Relaxed structures: In0.625Ga0.375As/AlSb on GaSb(110)

Each layer is strained to the substrate's lattice, and an alloy is one quasirandom cell.

A superlattice of the two layers (Al32As32Ga12In20Sb32), relaxed in r2SCAN:
128
Lattice="8.6394 0 0 0 12.218 0 0 0 33.9993" pbc="T T T"
As 2.266 4.543 0.96
As 6.374 4.543 0.96
In 0 5.978 1.041
Ga 4.32 5.978 1.046
As 2.158 10.582 0.988
As 6.481 10.582 0.988
In 0 12.125 1.016
In 4.32 12.115 1.059
As 0 1.48 3.127
In 2.197 2.99 3.12
In 6.443 2.99 3.121
As 4.32 7.385 3.096
In 2.198 8.99 3.106
In 6.441 8.99 3.106
As 0 7.502 3.192
As 4.32 1.364 3.258
As 2.159 4.718 5.149
As 6.48 4.718 5.15
Ga 0 6.096 5.204
Ga 4.32 6.073 5.202
As 2.268 10.58 5.235
As 6.372 10.58 5.235
In 0 12.052 5.198
Ga 4.32 12.055 5.222
As 4.32 1.388 7.14
As 0 7.671 7.136
As 0 1.508 7.225
In 2.196 3.001 7.161
In 6.443 3.001 7.161
As 4.32 7.57 7.224
Ga 2.192 9.027 7.181
Ga 6.448 9.027 7.181
Ga 4.32 6.042 9.24
As 2.156 10.485 9.187
As 6.483 10.485 9.187
As 2.273 4.595 9.258
As 6.367 4.595 9.258
In 0 6.039 9.254
In 4.32 12.044 9.275
In 0 12.063 9.264
As 4.32 7.394 11.328
As 0 1.472 11.36
In 2.198 3.002 11.378
In 6.441 3.002 11.378
In 2.194 8.986 11.36
In 6.445 8.986 11.36
As 4.32 1.349 11.467
As 0 7.498 11.461
As 2.16 4.701 13.425
As 6.48 4.701 13.425
Ga 4.32 6.063 13.425
In 0 12.064 13.449
Ga 0 6.078 13.471
As 2.261 10.606 13.455
As 6.378 10.606 13.455
Ga 4.32 12.067 13.461
As 4.32 1.391 15.404
In 2.18 2.983 15.432
In 6.459 2.983 15.432
As 4.32 7.641 15.388
As 0 7.679 15.398
Ga 2.184 9.06 15.391
Ga 6.455 9.06 15.391
As 0 1.475 15.514
Al 0 0.045 17.494
Al 4.32 0.038 17.455
Al 0 6.283 17.455
Al 4.32 6.277 17.466
Sb 2.16 10.69 17.514
Sb 6.48 10.69 17.515
Sb 2.163 4.733 17.62
Sb 6.477 4.733 17.62
Sb 0 1.584 19.694
Sb 4.32 1.586 19.658
Sb 0 7.717 19.714
Sb 4.32 7.724 19.717
Al 2.159 3.145 19.75
Al 6.48 3.145 19.75
Al 2.158 9.258 19.756
Al 6.481 9.258 19.756
Al 0 0.106 21.913
Al 4.32 0.107 21.887
Sb 2.161 4.645 21.945
Sb 6.478 4.645 21.945
Al 0 6.186 21.897
Al 4.32 6.19 21.903
Sb 2.16 10.783 21.934
Sb 6.479 10.783 21.934
Sb 0 1.609 24.112
Sb 4.32 1.604 24.095
Al 2.162 3.146 24.139
Al 6.477 3.146 24.139
Sb 0 7.71 24.087
Sb 4.32 7.706 24.102
Al 2.161 9.252 24.116
Al 6.478 9.252 24.116
Al 0 0.084 26.292
Al 4.32 0.085 26.282
Sb 2.161 4.663 26.324
Sb 6.479 4.663 26.324
Al 0 6.204 26.286
Al 4.32 6.207 26.311
Sb 2.16 10.762 26.313
Sb 6.479 10.762 26.313
Sb 0 1.592 28.484
Sb 4.32 1.598 28.472
Al 2.159 3.139 28.511
Al 6.481 3.139 28.511
Sb 0 7.721 28.472
Sb 4.32 7.726 28.505
Al 2.158 9.263 28.519
Al 6.482 9.263 28.519
Al 0 0.093 30.684
Al 4.32 0.083 30.658
Sb 2.163 4.663 30.697
Sb 6.477 4.663 30.697
Al 0 6.202 30.653
Al 4.32 6.208 30.694
Sb 2.163 10.756 30.733
Sb 6.477 10.756 30.733
Sb 4.32 1.613 32.827
Sb 0 1.667 32.83
Sb 0 7.721 32.831
Al 2.187 3.182 32.917
Al 6.453 3.182 32.917
Sb 4.32 7.646 32.945
Al 2.177 9.234 32.943
Al 6.463 9.234 32.943
